Relaxed surfaces of Ti2AlGa (P4/mmm)

Miller indices refer to the conventional cell with roughly a = 2.8 Å, c = 8.0 Å. A slab's termination, or an adsorbate's site, needn't be the most stable one. Unless it was free, the lattice is the bulk crystal's, which may come from another functional.

A (110) slab (7 Al, 7 Ga and 14 Ti atoms), relaxed in r2SCAN:
28
Lattice="3.9667 0 0 0 8.0106 0 0 0 26.6002" pbc="T T F"
Ga 1.983 4.005 7.315
Al 1.983 0 7.382
Ti 0 2.06 7.374
Ti 0 5.951 7.374
Al 0 0 9.286
Ga 0 4.005 9.298
Ti 1.983 2.044 9.35
Ti 1.983 5.967 9.35
Al 1.983 0 11.315
Ti 0 2.038 11.331
Ga 1.983 4.005 11.325
Ti 0 5.973 11.331
Al 0 0 13.3
Ti 1.983 2.034 13.3
Ga 0 4.005 13.3
Ti 1.983 5.976 13.3
Al 1.983 0 15.285
Ti 0 2.038 15.269
Ga 1.983 4.005 15.275
Ti 0 5.973 15.269
Ti 1.983 2.044 17.25
Ti 1.983 5.967 17.25
Al 0 0 17.314
Ga 0 4.005 17.302
Al 1.983 0 19.219
Ti 0 2.06 19.226
Ti 0 5.951 19.226
Ga 1.983 4.005 19.285

A (102) slab (7 Al, 7 Ga and 14 Ti atoms), relaxed in r2SCAN:
28
Lattice="2.8049 0 0 0 9.7795 0 0 0 28.5305" pbc="T T F"
Ga 0 1.613 7.281
Al 0 6.506 7.319
Ti 1.402 4.019 7.421
Ti 1.402 9.02 7.468
Ga 0 0.052 9.673
Ti 1.402 2.462 9.671
Al 0 4.938 9.657
Ti 1.402 7.407 9.705
Ti 1.402 0.857 11.944
Al 0 3.334 11.974
Ti 1.402 5.807 11.981
Ga 0 8.223 11.971
Ti 1.402 9.037 14.245
Al 0 1.735 14.265
Ti 1.402 4.211 14.286
Ga 0 6.624 14.265
Ti 1.402 7.442 16.55
Al 0 0.136 16.557
Ti 1.402 2.612 16.586
Ga 0 5.026 16.56
Ti 1.402 5.842 18.826
Ti 1.402 1.007 18.859
Ga 0 3.417 18.857
Al 0 8.31 18.874
Ti 1.402 4.228 21.063
Ti 1.402 9.23 21.11
Ga 0 1.857 21.249
Al 0 6.743 21.211

A (203) slab (18 Al, 18 Ga and 36 Ti atoms), relaxed in r2SCAN:
72
Lattice="2.8049 0 0 0 36.1931 0 0 0 25.8745" pbc="T T F"
Al 0 36.007 7.406
Ti 1.402 15.52 7.845
Ti 1.402 33.658 7.783
Ga 0 13.187 7.923
Ga 0 31.243 7.908
Ti 1.402 10.877 8.396
Ti 1.402 28.925 8.389
Al 0 8.353 8.523
Al 0 26.415 8.535
Ti 1.402 5.895 8.941
Ti 1.402 23.96 8.954
Ga 0 3.509 9.079
Ga 0 21.555 9.115
Ti 1.402 1.127 9.458
Ti 1.402 19.23 9.584
Al 0 16.787 9.871
Al 0 34.864 9.87
Ti 1.402 14.308 10.179
Ti 1.402 32.381 10.179
Ga 0 11.925 10.493
Ga 0 30.011 10.479
Ti 1.402 9.522 10.789
Ti 1.402 27.602 10.792
Al 0 7.079 11.046
Al 0 25.16 11.053
Ti 1.402 4.617 11.35
Ti 1.402 22.711 11.379
Ga 0 2.237 11.626
Ga 0 20.333 11.682
Ti 1.402 36.06 12.049
Ti 1.402 17.963 12.081
Al 0 33.592 12.337
Al 0 15.496 12.353
Ti 1.402 13.031 12.635
Ti 1.402 31.137 12.633
Ga 0 10.638 12.937
Ga 0 28.734 12.937
Ti 1.402 8.244 13.24
Ti 1.402 26.332 13.242
Al 0 5.779 13.521
Al 0 23.877 13.538
Ti 1.402 3.312 13.794
Ti 1.402 21.409 13.826
Ga 0 0.943 14.192
Ga 0 19.039 14.249
Ti 1.402 16.659 14.525
Ti 1.402 34.758 14.495
Al 0 14.196 14.829
Al 0 32.309 14.821
Ti 1.402 11.754 15.085
Ti 1.402 29.867 15.082
Ga 0 9.351 15.382
Ga 0 27.458 15.396
Ti 1.402 6.968 15.695
Ti 1.402 25.088 15.695
Al 0 4.489 16.003
Al 0 22.605 16.004
Ti 1.402 2.046 16.29
Ti 1.402 20.149 16.416
Ga 0 17.767 16.796
Ga 0 35.914 16.759
Ti 1.402 15.38 16.933
Ti 1.402 33.509 16.92
Al 0 31.054 17.339
Al 0 12.922 17.351
Ti 1.402 10.398 17.478
Ti 1.402 28.543 17.486
Ti 1.402 5.756 18.029
Ga 0 8.089 17.952
Ga 0 26.226 17.966
Ti 1.402 23.811 18.092
Al 0 21.462 18.468

A (101) slab (12 Al, 12 Ga and 24 Ti atoms), relaxed in r2SCAN:
48
Lattice="2.8049 0 0 0 16.9749 0 0 0 30.5839" pbc="T T F"
Al 0 16.815 7.442
Ti 1.402 14.538 8.137
Ti 1.402 6.003 8.184
Ga 0 3.727 8.604
Ga 0 12.17 8.604
Ti 1.402 1.432 9.291
Ti 1.402 9.932 9.368
Al 0 7.558 9.996
Al 0 16.029 10.03
Ti 1.402 5.16 10.673
Ti 1.402 13.638 10.696
Ga 0 2.827 11.285
Ga 0 11.324 11.298
Ti 1.402 0.524 12.011
Ti 1.402 9.016 12.002
Al 0 6.631 12.661
Al 0 15.114 12.675
Ti 1.402 4.219 13.273
Ti 1.402 12.71 13.292
Ga 0 1.921 13.96
Ga 0 10.41 13.962
Ti 1.402 8.109 14.647
Ti 1.402 16.592 14.655
Al 0 5.707 15.283
Al 0 14.194 15.301
Ti 1.402 3.309 15.929
Ti 1.402 11.792 15.936
Ga 0 1.005 16.624
Ga 0 9.491 16.621
Ti 1.402 7.191 17.291
Ti 1.402 15.681 17.311
Al 0 4.786 17.908
Al 0 13.27 17.923
Ti 1.402 2.402 18.573
Ti 1.402 10.885 18.582
Ga 0 0.099 19.298
Ga 0 8.576 19.285
Ti 1.402 6.263 19.888
Ti 1.402 14.741 19.91
Al 0 3.871 20.554
Al 0 12.343 20.588
Ti 1.402 9.969 21.216
Ti 1.402 1.494 21.293
Ga 0 7.731 21.98
Ga 0 16.173 21.98
Ti 1.402 5.362 22.447
Ti 1.402 13.897 22.399
Al 0 3.086 23.142
